Relaxed point defects in SnSr2Se3 (P-3m1)

Each is one defect in a periodic cell, named by the atoms that it adds and removes. Nearby atoms may have rearranged, and its site needn't be the most stable one. Unless it was free, the lattice is the bulk crystal's, which may come from another functional.

Se in place of one Sr atom (Se28Sn9Sr17, charge +1, atomic moments summing to 0.7 μB), relaxed in r2SCAN:
54
Lattice="-13.1751 0 0 -6.5876 -11.41 0 -6.5876 3.8033 10.7666" pbc="T T T"
Sn -15.367 -11.321 0.1
Sn -10.985 -11.324 0.101
Sn -6.589 -3.975 0.211
Se -13.177 -4.897 1.529
Se -15.332 -8.923 1.695
Se -11.022 -8.924 1.693
Se -6.589 -8.877 1.703
Se -8.856 -5.023 1.686
Se -4.321 -5.023 1.686
Se -10.949 -1.264 1.681
Se -6.588 -1.27 1.745
Se -2.228 -1.261 1.681
Sr -15.365 -6.358 3.543
Sr -10.986 -6.358 3.543
Sr -13.175 -2.512 3.512
Sr -21.917 -10.133 3.601
Sr -17.61 -10.134 3.6
Sr -19.763 -6.394 3.61
Sr -8.798 -2.52 3.572
Sr -4.377 -2.52 3.572
Sr -6.588 1.24 3.596
Se -17.509 -7.583 5.312
Se -8.842 -7.582 5.313
Se -15.354 -3.828 5.338
Se -10.997 -3.828 5.338
Se -13.176 -0.116 5.275
Se -13.175 -7.611 5.355
Se -6.588 -3.806 5.352
Se -17.55 0.001 5.401
Se -8.802 0.001 5.401
Sr -21.948 -5.121 7.147
Sr -17.578 -5.122 7.146
Sr -15.32 -1.292 7.13
Sr -11.033 -1.291 7.13
Sr -24.105 -8.851 7.157
Sr -15.421 -8.851 7.156
Sr -13.176 -5.087 7.173
Sr -19.764 -1.278 7.19
Se -13.173 2.167 7.918
Se -24.142 -6.328 9.021
Se -15.383 -6.329 9.021
Se -21.963 -2.552 9.018
Se -17.564 -2.554 9.018
Se -13.176 -2.567 9.041
Se -19.763 1.281 8.985
Se -15.13 1.292 9.022
Se -11.218 1.294 9.025
Se -19.762 -6.207 9.137
Sn -19.758 -3.919 10.636
Sn -15.355 -3.859 10.688
Sn -10.989 -3.857 10.689
Sn -13.176 -7.587 10.753
Sn -21.898 -0.027 10.755
Sn -17.628 -0.027 10.755

Se in place of one Sr atom (Se28Sn9Sr17, charge -3, atomic moments summing to 0.7 μB), relaxed in r2SCAN:
54
Lattice="-13.1751 0 0 -6.5876 -11.41 0 -6.5876 3.8033 10.7666" pbc="T T T"
Sn -8.863 -7.554 0.035
Sn -17.481 -7.537 0.043
Sn -15.274 -3.87 0.03
Sn -13.181 -0.101 0.023
Sn -13.169 -7.424 0.116
Sn -11.074 -3.884 0.054
Se -6.585 -8.89 1.707
Se -15.362 -8.776 1.728
Se -10.983 -8.783 1.727
Se -17.534 -5.128 1.734
Se -8.82 -5.124 1.734
Se -15.314 -1.299 1.726
Se -11.036 -1.308 1.728
Se -6.578 -1.262 1.759
Se -13.167 -5.144 2.023
Sr -13.172 -10.111 3.48
Sr -8.802 -2.564 3.467
Sr -4.364 -2.566 3.467
Sr -17.595 -10.135 3.556
Sr -8.75 -10.137 3.553
Sr -19.76 -6.396 3.563
Sr -15.409 -6.355 3.616
Sr -10.933 -6.36 3.618
Sr -13.174 -2.526 3.577
Se -17.543 -7.615 5.331
Se -8.8 -7.621 5.327
Se -6.583 -3.802 5.322
Se -13.174 -0.056 5.322
Se -8.759 -0.022 5.307
Se -4.41 -0.025 5.308
Se -13.171 -7.642 5.408
Se -15.397 -3.799 5.399
Se -10.945 -3.8 5.397
Sr -24.108 -8.886 7.139
Sr -15.409 -8.88 7.141
Sr -21.935 -5.138 7.146
Sr -15.348 -1.255 7.14
Sr -10.998 -1.257 7.137
Sr -17.581 -5.134 7.15
Sr -13.168 -5.076 7.231
Sr -6.586 -1.281 7.163
Se -13.209 2.732 8.567
Se -24.102 -6.388 8.933
Se -15.407 -6.378 8.937
Se -13.173 -2.473 8.941
Se -21.931 -2.541 9
Se -17.59 -2.541 9.006
Se -19.762 1.221 8.994
Se -19.758 -5.732 9.25
Se -15.843 0.964 9.165
Se -10.516 0.974 9.151
Sn -13.18 0.401 10.264
Sn -11.274 3.65 10.347
Sn -21.701 -7.749 10.35

Se in place of one Sn atom (Se28Sn8Sr18, charge +2), loosely relaxed in r2SCAN:
54
Lattice="-13.1751 0 0 -6.5876 -11.41 0 -6.5876 3.8033 10.7666" pbc="T T T"
Se -19.745 -11.383 0.061
Sn -13.179 -7.601 0.074
Se -6.585 -9.186 1.547
Se -11.231 -1.117 1.545
Se -1.947 -1.127 1.55
Se -15.36 -8.874 1.72
Se -10.982 -8.872 1.721
Se -13.175 -5.076 1.719
Se -8.782 -5.066 1.749
Se -4.392 -5.066 1.748
Se -6.594 -1.255 1.746
Sr -17.544 -10.133 3.583
Sr -13.172 -10.124 3.565
Sr -8.8 -10.138 3.582
Sr -15.359 -6.343 3.556
Sr -10.988 -6.342 3.558
Sr -6.586 -6.312 3.574
Sr -13.174 -2.553 3.576
Sr -8.771 -2.542 3.575
Sr -4.397 -2.536 3.566
Se -21.945 -7.596 5.377
Se -17.577 -7.595 5.375
Se -13.174 -7.604 5.392
Se -19.758 -3.8 5.399
Se -15.385 -3.8 5.376
Se -10.964 -3.801 5.381
Se -17.572 -0.017 5.383
Se -13.171 -0.003 5.358
Se -8.774 -0.016 5.383
Sr -21.965 -5.079 7.207
Sr -17.551 -5.081 7.21
Sr -13.178 -5.067 7.192
Sr -19.761 -1.257 7.223
Sr -15.35 -1.261 7.202
Sr -10.994 -1.261 7.203
Sr -17.563 2.529 7.192
Sr -13.172 2.512 7.2
Sr -8.786 2.531 7.194
Se -19.759 -6.358 9.021
Se -21.974 -2.544 9.026
Se -17.545 -2.539 9.027
Se -13.171 -2.537 9.04
Se -15.371 1.265 9.038
Se -10.976 1.267 9.039
Se -24.359 -6.452 9.189
Se -15.183 -6.446 9.18
Se -19.76 1.462 9.167
Sn -17.613 -7.599 10.75
Sn -15.415 -3.768 10.748
Sn -10.945 -3.757 10.743
Sn -17.552 -0.028 10.742
Sn -13.174 -0.007 10.72
Sn -8.788 -0.016 10.747
Sn -21.892 -7.599 10.757

Se in place of one Sn atom (Se28Sn8Sr18, charge +1, atomic moments summing to 0.7 μB), loosely relaxed in r2SCAN:
54
Lattice="-13.1751 0 0 -6.5876 -11.41 0 -6.5876 3.8033 10.7666" pbc="T T T"
Sn -13.155 -7.604 0.112
Sn -6.573 -3.854 0.101
Se -13.215 -0.185 1.262
Se -6.597 -9.116 1.61
Se -10.793 -1.162 1.609
Se -2.382 -1.123 1.59
Se -15.322 -8.877 1.709
Se -11.027 -8.869 1.707
Se -13.18 -5.06 1.726
Se -8.74 -5.058 1.747
Se -6.571 -1.256 1.697
Se -4.43 -5.044 1.755
Sr -15.379 -6.322 3.537
Sr -10.972 -6.319 3.537
Sr -6.584 -6.348 3.55
Sr -17.518 -10.133 3.591
Sr -8.835 -10.121 3.606
Sr -13.164 -2.517 3.566
Sr -8.76 -2.539 3.57
Sr -4.402 -2.536 3.578
Sr -6.583 1.261 3.576
Se -6.581 -3.807 5.345
Se -17.559 -7.613 5.357
Se -13.175 -7.595 5.382
Se -8.792 -7.602 5.363
Se -15.339 -3.774 5.351
Se -10.998 -3.774 5.36
Se -17.57 0.001 5.398
Se -13.176 0.015 5.361
Se -8.777 0 5.398
Sr -17.56 -5.053 7.137
Sr -8.777 -5.051 7.146
Sr -13.177 -5.122 7.25
Sr -19.758 -1.29 7.187
Sr -15.341 -1.245 7.193
Sr -11.011 -1.236 7.196
Sr -13.177 2.532 7.175
Sr -17.607 2.558 7.253
Sr -8.743 2.557 7.25
Se -24.011 -6.274 9.028
Se -19.746 -6.326 8.982
Se -15.524 -6.282 9.026
Se -13.174 -2.589 9.005
Se -17.5 -2.525 9.026
Se -8.851 -2.515 9.032
Se -19.76 1.12 9.025
Se -15.395 1.303 9.001
Se -10.962 1.323 9.007
Sn -17.623 -7.563 10.613
Sn -10.908 -3.867 10.608
Sn -15.444 -3.843 10.61
Sn -17.569 -0.01 10.63
Sn -8.74 -0.047 10.63
Sn -21.909 -7.577 10.662

Sr in place of one Se atom (Se26Sn9Sr19, charge +2), loosely relaxed in r2SCAN:
54
Lattice="-13.1751 0 0 -6.5876 -11.41 0 -6.5876 3.8033 10.7666" pbc="T T T"
Sn -13.175 -7.576 0.055
Sn -15.373 -3.816 0.07
Sn -10.978 -3.815 0.068
Sn -13.178 -0.606 0.186
Sn -17.112 -7.322 0.252
Sn -9.236 -7.325 0.255
Se -6.588 -1.261 1.73
Se -15.311 -8.787 1.78
Se -11.041 -8.787 1.781
Se -13.175 -5.063 1.752
Se -17.448 -5.05 1.778
Se -8.901 -5.05 1.779
Se -15.334 -1.36 1.764
Se -11.016 -1.357 1.764
Sr -17.579 -10.125 3.562
Sr -8.77 -10.125 3.56
Sr -6.587 -6.369 3.555
Sr -8.775 -2.526 3.584
Sr -4.4 -2.526 3.584
Sr -6.588 1.262 3.578
Sr -15.336 -6.322 3.659
Sr -11.013 -6.321 3.659
Sr -13.174 -2.561 3.652
Se -13.175 -7.652 5.415
Se -21.95 -7.612 5.372
Se -17.575 -7.611 5.373
Se -19.762 -3.825 5.371
Se -15.405 -3.78 5.414
Se -10.945 -3.78 5.414
Se -17.545 0.012 5.374
Se -13.175 0.017 5.365
Se -8.806 0.012 5.374
Sr -13.175 -5.076 7.075
Sr -19.763 -8.872 7.165
Sr -21.962 -5.092 7.225
Sr -17.563 -5.091 7.227
Sr -15.346 -1.26 7.224
Sr -11.004 -1.26 7.223
Sr -6.589 -1.273 7.154
Sr -17.544 2.544 7.216
Sr -8.805 2.543 7.216
Se -24.118 -6.375 8.979
Se -15.405 -6.376 8.979
Se -13.174 -2.511 8.989
Se -19.762 -6.389 9.062
Se -21.923 -2.514 9.097
Se -17.602 -2.511 9.099
Se -19.761 1.208 9.081
Se -15.317 1.288 9.068
Se -11.032 1.289 9.068
Sr -13.174 -5.112 10.628
Sn -21.913 -7.624 10.682
Sn -17.618 -7.625 10.68
Sn -13.176 0.061 10.665

Sr in place of one Se atom (Se26Sn9Sr19, charge +4), loosely relaxed in r2SCAN:
54
Lattice="-13.1751 0 0 -6.5876 -11.41 0 -6.5876 3.8033 10.7666" pbc="T T T"
Sn -13.18 -7.633 0.14
Sn -15.408 -3.779 0.143
Sn -10.946 -3.781 0.139
Sn -17.048 -7.313 0.152
Sn -9.314 -7.319 0.155
Sn -13.18 -0.592 0.169
Se -13.18 -5.071 1.74
Se -6.592 -1.262 1.72
Se -15.355 -8.802 1.776
Se -11.002 -8.8 1.776
Se -17.502 -5.085 1.768
Se -8.857 -5.09 1.767
Se -15.336 -1.32 1.769
Se -11.023 -1.321 1.768
Sr -13.18 -2.575 3.647
Sr -8.773 -2.53 3.591
Sr -4.41 -2.526 3.593
Sr -6.588 1.259 3.589
Sr -15.341 -6.315 3.652
Sr -11.017 -6.315 3.652
Sr -6.593 -6.17 3.704
Sr -10.839 1.186 3.696
Sr -2.346 1.187 3.7
Se -17.61 -7.63 5.32
Se -8.75 -7.63 5.323
Se -13.179 0.049 5.311
Se -13.179 -7.66 5.401
Se -15.425 -3.773 5.401
Se -10.936 -3.774 5.403
Se -19.766 -3.753 5.462
Se -17.613 -0.02 5.456
Se -8.745 -0.019 5.454
Sr -13.182 -5.072 7.018
Sr -24.143 -8.843 7.232
Sr -15.39 -8.839 7.233
Sr -21.981 -5.106 7.233
Sr -17.551 -5.105 7.235
Sr -15.339 -1.268 7.226
Sr -11.021 -1.267 7.224
Sr -13.18 2.534 7.189
Sr -19.763 -1.26 7.253
Se -15.392 -6.351 8.982
Se -24.143 -6.349 8.981
Se -13.176 -2.508 8.967
Se -19.767 -6.378 9.066
Se -21.954 -2.532 9.129
Se -17.577 -2.533 9.131
Se -19.765 1.271 9.141
Se -15.345 1.28 9.07
Se -11.013 1.28 9.069
Sr -13.183 -5.063 10.536
Sn -13.177 0.054 10.664
Sn -15.294 3.753 10.679
Sn -11.054 3.755 10.674

Sr in place of one Se atom (Se26Sn9Sr19, charge +3, atomic moments summing to 0.2 μB), relaxed in r2SCAN:
54
Lattice="-13.1751 0 0 -6.5876 -11.41 0 -6.5876 3.8033 10.7666" pbc="T T T"
Sn -13.175 -7.605 0.099
Sn -15.388 -3.798 0.105
Sn -10.963 -3.798 0.104
Sn -17.048 -7.306 0.162
Sn -9.302 -7.307 0.162
Sn -13.177 -0.614 0.15
Se -13.175 -5.068 1.749
Se -6.588 -1.263 1.725
Se -15.33 -8.791 1.771
Se -11.021 -8.791 1.772
Se -17.468 -5.075 1.766
Se -8.881 -5.075 1.767
Se -15.328 -1.344 1.76
Se -11.022 -1.342 1.761
Sr -19.762 -6.313 3.612
Sr -8.774 -2.532 3.583
Sr -4.401 -2.532 3.583
Sr -10.952 1.256 3.613
Sr -6.587 1.261 3.581
Sr -2.222 1.256 3.612
Sr -15.336 -6.319 3.66
Sr -11.013 -6.319 3.66
Sr -13.174 -2.57 3.654
Se -13.175 -7.655 5.409
Se -21.943 -7.618 5.358
Se -17.583 -7.617 5.358
Se -19.762 -3.808 5.396
Se -15.41 -3.779 5.407
Se -10.94 -3.779 5.407
Se -17.564 0.001 5.396
Se -13.175 0.023 5.351
Se -8.786 0.001 5.396
Sr -13.176 -5.073 7.057
Sr -24.133 -8.854 7.216
Sr -19.763 -8.874 7.175
Sr -15.392 -8.854 7.216
Sr -21.969 -5.103 7.218
Sr -17.556 -5.103 7.219
Sr -15.337 -1.263 7.215
Sr -11.014 -1.263 7.214
Sr -6.588 -1.27 7.167
Se -24.131 -6.358 8.988
Se -15.394 -6.358 8.988
Se -13.175 -2.515 8.985
Se -19.762 -6.379 9.062
Se -21.932 -2.52 9.095
Se -17.593 -2.519 9.096
Se -19.761 1.227 9.095
Se -15.331 1.282 9.066
Se -11.019 1.282 9.066
Sr -13.175 -5.082 10.637
Sn -13.175 0.06 10.663
Sn -15.311 3.771 10.677
Sn -11.041 3.77 10.676

Sn in place of one Se atom (Se26Sn10Sr18, charge -2), loosely relaxed in r2SCAN:
54
Lattice="-13.1751 0 0 -6.5876 -11.41 0 -6.5876 3.8033 10.7666" pbc="T T T"
Sn -15.437 -11.364 0.011
Sn -10.93 -11.365 0.004
Sn -6.596 -3.851 0.002
Sn -19.769 -11.264 0.148
Sn -17.723 -7.677 0.145
Sn -8.642 -7.681 0.15
Sn -6.592 -8.878 1.731
Se -6.593 -1.262 1.749
Se -15.375 -8.896 1.754
Se -10.981 -8.892 1.756
Se -13.179 -5.064 1.752
Se -8.774 -5.058 1.756
Se -4.409 -5.058 1.755
Se -10.969 -1.254 1.754
Se -2.211 -1.256 1.755
Sr -13.179 -10.136 3.53
Sr -15.394 -6.349 3.54
Sr -10.964 -6.348 3.543
Sr -13.178 -2.51 3.547
Sr -8.789 -2.533 3.531
Sr -4.393 -2.533 3.529
Sr -6.59 -6.301 3.605
Sr -10.947 1.254 3.611
Sr -2.234 1.252 3.61
Se -21.986 -7.592 5.431
Se -17.545 -7.592 5.433
Se -13.179 -7.6 5.373
Se -15.369 -3.809 5.371
Se -10.988 -3.808 5.372
Se -6.591 -3.804 5.357
Se -13.178 -0.029 5.434
Se -8.789 -0.001 5.364
Se -4.393 -0.001 5.364
Sr -6.592 -1.271 7.11
Sr -13.179 -5.074 7.249
Sr -21.961 -5.043 7.227
Sr -17.57 -5.042 7.226
Sr -15.402 -1.29 7.232
Sr -10.954 -1.289 7.233
Sr -17.593 2.522 7.232
Sr -13.18 2.533 7.214
Sr -8.763 2.521 7.231
Se -21.828 -2.467 8.948
Se -17.703 -2.467 8.948
Se -19.765 1.121 8.946
Se -24.111 -6.367 8.974
Se -15.422 -6.367 8.975
Se -19.762 -6.324 9.008
Se -13.178 -2.486 8.973
Se -15.386 1.251 9.01
Se -10.972 1.256 9.011
Sn -19.768 -3.735 10.66
Sn -17.632 -0.037 10.663
Sn -8.731 -0.034 10.669

Sn in place of one Se atom (Se26Sn10Sr18, charge -1, atomic moments summing to 0.6 μB), loosely relaxed in r2SCAN:
54
Lattice="-13.1751 0 0 -6.5876 -11.41 0 -6.5876 3.8033 10.7666" pbc="T T T"
Sn -15.473 -11.31 0.013
Sn -10.91 -11.317 0.017
Sn -4.597 -7.532 0.008
Sn -19.782 -11.317 0.093
Sn -6.601 -3.704 0.056
Sn -6.591 -8.865 1.654
Se -8.758 -5.056 1.734
Se -4.419 -5.057 1.734
Se -6.588 -1.284 1.742
Se -10.997 -1.241 1.75
Se -2.186 -1.245 1.75
Se -15.422 -8.917 1.768
Se -10.939 -8.92 1.768
Se -13.179 -5.06 1.766
Sr -13.18 -10.142 3.523
Sr -15.395 -6.362 3.533
Sr -10.958 -6.362 3.53
Sr -8.799 -2.535 3.533
Sr -4.381 -2.537 3.535
Sr -19.764 -6.292 3.626
Sr -13.177 -2.526 3.566
Sr -15.396 1.235 3.645
Sr -10.962 1.237 3.649
Se -21.974 -7.608 5.422
Se -17.555 -7.605 5.427
Se -13.177 -7.622 5.36
Se -15.377 -3.816 5.376
Se -10.977 -3.816 5.374
Se -6.589 -3.799 5.356
Se -17.572 -0.019 5.379
Se -8.785 -0.017 5.381
Se -13.179 -0.043 5.461
Sr -6.591 -1.302 7.132
Sr -21.951 -5.065 7.21
Sr -17.58 -5.063 7.212
Sr -13.175 -5.111 7.189
Sr -15.413 -1.296 7.233
Sr -10.945 -1.296 7.234
Sr -17.591 2.523 7.227
Sr -13.179 2.527 7.239
Sr -8.763 2.524 7.23
Se -19.764 1.099 8.947
Se -24.117 -6.334 8.976
Se -19.764 -6.316 9.027
Se -15.41 -6.327 8.98
Se -13.18 -2.56 9
Se -21.854 -2.533 9.014
Se -17.678 -2.53 9.016
Se -15.399 1.245 9.015
Se -10.957 1.247 9.014
Sn -19.768 -3.769 10.687
Sn -21.895 -0.001 10.7
Sn -17.64 -0.001 10.7
Sn -15.175 -3.751 10.759

Sn in place of one Sr atom (Se27Sn10Sr17, charge +2), relaxed in r2SCAN:
54
Lattice="-13.1751 0 0 -6.5876 -11.41 0 -6.5876 3.8033 10.7666" pbc="T T T"
Sn -8.806 -0.009 0.029
Sn -4.369 -0.009 0.027
Sn -6.588 -3.813 0.056
Se -13.175 -5.114 1.602
Se -6.586 -8.87 1.735
Se -15.332 -8.849 1.726
Se -11.019 -8.845 1.727
Se -8.814 -5.048 1.717
Se -4.358 -5.047 1.714
Se -11.001 -1.289 1.74
Se -6.587 -1.279 1.713
Se -2.172 -1.295 1.737
Sr -17.555 -10.141 3.544
Sr -8.793 -10.144 3.54
Sr -6.584 -6.325 3.539
Sr -15.402 -6.354 3.578
Sr -10.947 -6.352 3.577
Sr -13.174 -2.552 3.558
Sr -8.776 -2.523 3.564
Sr -4.395 -2.525 3.563
Sr -6.587 1.253 3.565
Se -13.173 -7.597 5.364
Se -19.761 -3.822 5.379
Se -15.362 -3.809 5.37
Se -10.986 -3.81 5.37
Se -17.552 0.006 5.382
Se -8.797 0.007 5.385
Se -21.789 -7.709 5.52
Se -17.732 -7.707 5.524
Se -13.175 0.227 5.546
Sr -21.954 -5.067 7.213
Sr -17.569 -5.066 7.214
Sr -13.175 -5.079 7.212
Sr -19.761 -1.276 7.177
Sr -15.381 -1.271 7.22
Sr -10.969 -1.273 7.22
Sr -17.575 2.531 7.206
Sr -8.77 2.533 7.207
Sn -13.176 2.514 7.27
Se -19.761 -6.587 8.861
Se -15.187 1.388 8.869
Se -11.163 1.39 8.865
Se -24.149 -6.339 9.033
Se -15.375 -6.338 9.034
Se -13.175 -2.551 9.03
Se -21.928 -2.527 9.06
Se -17.594 -2.526 9.061
Se -19.76 1.229 9.058
Sn -15.335 -3.817 10.732
Sn -11.01 -3.818 10.733
Sn -21.927 -0.019 10.731
Sn -17.592 -0.017 10.726
Sn -13.172 -7.569 10.757
Sn -19.761 -3.841 10.759
